Relaxed surfaces of AlMoP3O12 (R-3)

Miller indices refer to the conventional cell with roughly a = 8.4 Å, c = 21.6 Å. A slab's termination, or an adsorbate's site, needn't be the most stable one. Unless it was free, the lattice is the bulk crystal's, which may come from another functional.

A (01-12) slab (4 Al, 4 Mo, 48 O and 12 P atoms), relaxed in r2SCAN with the first 26 atoms held:
68
Lattice="8.401 0 0 0 8.6661 0 0 0 26.714" pbc="T T F"
O 3.376 3.964 11.181
O 1.1 8.137 11.339
O 1.491 5.518 11.354
Al 0 6.648 11.642
Mo 4.2 2.366 11.676
O 7.314 5.126 11.933
O 6.912 7.76 11.897
P 5.428 7.857 11.954
O 5.041 0.702 12.106
P 7.276 3.645 12.107
O 5.743 3.269 12.211
O 8.012 3.017 13.238
O 4.918 7.241 13.319
O 3.483 2.469 13.395
O 0.389 6.693 13.476
O 2.658 6.442 14.503
O 3.36 0.342 14.608
P 1.124 6.066 14.607
P 2.973 1.853 14.76
O 1.489 1.95 14.817
O 1.087 4.584 14.781
Mo 4.2 7.344 15.038
Al 0 3.062 15.073
O 7.301 1.573 15.375
O 6.91 4.193 15.36
O 5.025 5.746 15.533
O 0.571 2.721 7.299
O 4.493 2.114 7.469
O 7.367 4.438 8.419
P 5.241 1.454 8.533
O 6.801 1.764 8.472
O 5.527 6.101 8.578
O 5.158 8.606 8.695
Mo 0.008 2.653 8.864
P 6.9 5.725 8.96
O 3.097 5.666 9.349
Al 4.125 7.194 9.258
O 2.68 8.234 9.339
O 0.818 1.089 9.454
O 1.507 3.768 9.522
O 7.818 6.594 9.713
O 4.882 2.111 9.952
P 1.824 0.301 10.339
P 2.323 4.804 10.324
O 7.678 2.981 10.774
O 4.635 7.116 10.933
O 2.633 1.377 11.109
O 5.768 8.334 15.605
O 3.766 2.595 15.781
O 0.723 6.73 15.941
P 6.577 0.743 16.375
P 6.078 4.906 16.39
O 3.519 7.599 16.762
O 0.583 3.116 17.001
O 6.894 5.942 17.192
O 7.583 8.621 17.26
O 5.721 1.477 17.375
O 5.304 4.044 17.365
Al 4.276 2.516 17.456
P 1.501 3.986 17.754
Mo 8.393 7.057 17.85
O 3.243 1.104 18.019
O 2.874 3.61 18.136
O 1.599 7.946 18.242
P 3.16 8.256 18.181
O 1.034 5.272 18.296
O 3.908 7.596 19.245
O 7.83 6.989 19.415

A (01-12) slab (4 Al, 4 Mo, 48 O and 12 P atoms), relaxed in r2SCAN with the first 26 atoms held:
68
Lattice="8.401 0 0 0 8.6661 0 0 0 26.5575" pbc="T T F"
O 2.665 1.376 11.108
O 3.376 3.964 11.181
O 1.1 8.137 11.339
O 1.491 5.518 11.354
Al 0 6.648 11.642
Mo 4.2 2.366 11.676
O 7.314 5.126 11.933
O 6.912 7.76 11.897
P 5.428 7.857 11.954
O 5.041 0.702 12.106
P 7.276 3.645 12.107
O 5.743 3.269 12.211
O 8.012 3.017 13.238
O 4.918 7.241 13.319
O 3.483 2.469 13.395
O 0.389 6.693 13.476
O 2.658 6.442 14.503
O 3.36 0.342 14.608
P 1.124 6.066 14.607
P 2.973 1.853 14.76
O 1.489 1.95 14.817
O 1.087 4.584 14.781
Mo 4.2 7.344 15.038
Al 0 3.062 15.073
O 7.301 1.573 15.375
O 6.91 4.193 15.36
O 0.604 2.705 7.252
O 7.66 6.589 7.367
O 4.448 2.044 7.521
O 6.799 1.767 8.43
P 5.281 1.43 8.57
O 7.431 4.415 8.594
P 7.114 5.959 8.623
O 5.593 6.066 8.709
Mo 8.388 2.764 8.788
O 5.185 8.596 8.767
Al 4.19 7.123 9.254
O 3.098 5.661 9.352
O 2.713 8.22 9.367
O 0.829 1.153 9.468
O 1.529 3.763 9.52
O 7.85 6.53 9.827
O 4.923 2.117 9.98
P 1.807 0.308 10.307
P 2.316 4.806 10.313
O 7.699 2.942 10.826
O 4.59 7.108 10.989
O 5.739 8.352 15.645
O 5.072 5.777 15.665
O 3.729 2.573 15.836
O 0.711 6.886 15.885
P 6.571 0.756 16.389
P 6.091 4.871 16.432
O 3.453 7.576 16.813
O 0.61 3.099 17.026
O 6.995 5.867 17.279
O 7.504 8.606 17.349
O 5.731 1.503 17.395
O 5.329 4.022 17.421
Al 4.268 2.485 17.491
Mo 0.095 7.035 17.622
P 1.56 3.973 17.734
O 3.267 1.062 18.112
O 2.89 3.558 18.224
O 1.138 5.317 18.182
P 3.176 8.211 18.223
O 1.544 7.928 18.301
O 3.849 7.527 19.322

A (11-20) slab (6 Al, 6 Mo, 72 O and 18 P atoms), relaxed in r2SCAN:
102
Lattice="8.6661 0 0 0.5221 12.0584 0 0 0 29.1821" pbc="T T F"
O 6.212 7.898 7.837
O 2.631 4.446 8.594
O 1.856 6.888 8.753
O 7.653 3.791 9.135
P 6.039 7.58 9.246
O 4.934 3.792 9.341
O 3.04 2.055 9.432
O 2.867 9.394 9.414
P 3.372 3.561 9.473
O 4.469 7.315 9.578
O 6.592 6.152 9.657
O 5.101 10.591 9.797
Mo 2.681 7.517 10.024
Mo 6.542 4.362 10.226
O 6.585 8.562 10.287
P 3.737 10.27 10.315
O 6.447 0.099 10.655
Al 6.701 10.34 10.749
O 2.938 11.486 10.717
Al 2.785 1.143 10.898
O 6.377 2.562 11.123
O 3.089 3.802 11.07
O 1.172 8.135 11.062
O 8.404 10.135 11.328
O 2.873 6.233 11.43
P 5.86 1.2 11.496
O 4.351 1.146 11.644
O 3.887 9.224 11.59
O 7.745 4.705 11.729
O 5.111 5.104 11.714
O 1.542 1.627 12.041
P 3.643 4.99 11.983
P 0.402 9.005 12.076
O 5.902 10.386 12.376
P 4.937 9.333 12.84
O 8.198 8.161 12.942
O 6.306 1.02 13
O 1.529 9.663 12.977
O 5.492 8.013 13.231
P 7.855 4.751 13.273
O 3.262 4.732 13.394
P 1.49 1.444 13.553
O 0.618 4.514 13.65
O 7.041 3.454 13.792
O 1.978 -0.001 13.851
O 7.162 5.923 13.88
O 8.67 1.39 14.001
O 4.029 9.908 13.964
O 2.239 2.477 14.321
Al 7.074 7.703 14.386
Mo 6.907 1.775 14.581
Mo 2.281 10.283 14.602
Al 2.114 4.355 14.796
O 6.949 9.581 14.861
O 5.159 2.15 15.218
O 0.518 10.669 15.181
O 6.688 0.001 15.331
O 2.026 6.135 15.302
O 2.148 8.605 15.39
O 8.57 7.544 15.532
P 7.698 10.615 15.63
O 5.926 7.326 15.788
P 1.333 7.307 15.909
O 3.696 4.045 15.951
O 7.659 2.395 16.205
O 0.99 3.898 16.24
O 2.882 11.038 16.182
P 4.251 2.725 16.343
O 3.286 1.673 16.807
P 8.786 3.053 17.106
O 7.646 10.431 17.141
P 5.545 7.068 17.2
O 4.078 6.955 17.468
O 1.444 7.354 17.453
O 4.837 10.912 17.538
O 5.301 2.835 17.592
P 3.328 10.858 17.686
O 6.315 5.825 17.752
O 0.784 1.923 17.855
O 8.016 3.924 18.12
O 6.099 8.256 18.112
O 2.811 9.496 18.059
Al 6.403 10.915 18.284
Al 2.487 1.718 18.433
O 6.25 0.572 18.465
O 2.741 11.959 18.527
P 5.451 1.788 18.867
O 2.603 3.496 18.895
Mo 2.646 7.696 18.956
Mo 6.508 4.541 19.158
O 4.088 1.467 19.385
O 2.596 5.907 19.526
O 4.719 4.743 19.604
P 5.816 8.498 19.71
O 6.322 2.665 19.768
O 4.254 8.266 19.841
O 6.148 10.004 19.75
P 3.149 4.478 19.936
O 1.535 8.267 20.047
O 7.332 5.17 20.429
O 6.557 7.613 20.588
O 2.976 4.16 21.346

A (10-14) slab (6 Al, 6 Mo, 72 O and 18 P atoms), relaxed in r2SCAN:
102
Lattice="8.401 0 0 0 12.0697 0 0 0 29.493" pbc="T T F"
O 2.475 9.35 6.77
O 7.401 10.972 7.697
P 2.706 8.647 8.025
O 3.555 7.48 8.305
O 7.057 8.01 8.573
O 1.269 8.383 8.754
O 3.239 9.826 9.123
P 7.202 11.164 9.121
O 0.4 3.396 9.554
O 0.237 5.921 9.598
O 5.701 10.971 9.588
O 7.704 0.446 9.698
P 1.078 4.73 9.671
O 2.536 4.792 9.834
Mo 8.176 8.216 9.786
O 7.912 10.061 10.056
Al 0.073 1.793 10.411
O 3.629 0.187 10.486
O 3.844 2.703 10.53
Mo 4.192 10.325 10.55
O 4.763 6.087 10.662
O 4.844 8.578 10.686
Al 4.06 4.487 11.011
P 3.172 1.482 11.115
O 1.652 1.552 11.071
O 6.938 7.362 11.108
P 5.419 7.267 11.37
O 0.968 8.313 11.514
O 7.409 2.284 11.68
O 2.824 9.953 11.773
O 5.621 4.035 11.859
O 5.322 10.782 12.178
O 2.999 4.643 12.424
O 3.527 1.421 12.645
P 6.577 3.153 12.586
P 1.809 8.978 12.598
O 5.183 7.322 12.844
O 2.654 7.938 13.295
O 7.557 4.045 13.399
O 1.051 9.9 13.51
O 5.867 2.247 13.609
P 5.505 10.526 13.671
P 3.082 4.73 13.933
O 6.936 10.483 14.04
O 4.569 9.53 14.262
O 4.917 11.931 14.293
Mo 4.239 1.52 14.386
O 1.559 4.858 14.354
Al 4.129 7.723 14.412
O 3.562 3.375 14.498
O 3.829 5.847 14.549
O 0.372 0.001 14.944
O 0.638 2.473 14.995
O 2.641 0.989 15.139
Mo 8.362 4.328 15.107
Al 0.072 10.194 15.081
O 7.684 5.986 15.2
O 8.032 8.387 15.231
O 5.665 7.434 15.453
P 1.119 1.117 15.56
P 7.097 7.391 15.822
O 6.734 3.601 15.884
O 3.149 8.017 15.983
O 5.044 1.803 16.094
O 1.546 9.979 16.198
O 7.418 10.595 16.649
O 0.673 4.427 16.848
P 6.025 2.694 16.907
P 2.391 8.939 16.895
O 1.201 1.205 17.069
O 7.279 7.135 17.315
O 6.981 1.813 17.634
O 1.377 7.964 17.72
O 5.192 3.563 17.813
O 3.233 9.604 17.979
P 7.182 10.65 18.123
O 2.548 4.295 18.422
P 1.029 4.365 18.379
O 5.663 10.555 18.385
Al 0.14 1.361 18.482
O 7.757 9.339 18.807
O 7.838 11.83 18.832
Mo 0.008 7.592 18.943
O 0.356 3.144 18.963
O 0.571 5.66 19.008
Al 4.127 4.054 19.082
O 4.69 7.856 19.437
O 1.664 1.056 19.659
Mo 4.425 9.701 19.707
P 3.123 1.117 19.822
O 4.897 5.401 19.795
O 3.801 2.452 19.939
O 6.9 6.946 19.905
O 3.963 11.996 19.895
P 5.399 6.753 20.372
O 0.962 8.091 20.37
O 2.931 9.534 20.739
O 5.544 9.907 20.92
O 0.645 10.437 21.188
P 1.495 9.27 21.468
O 5.2 6.945 21.796
O 1.725 8.567 22.723
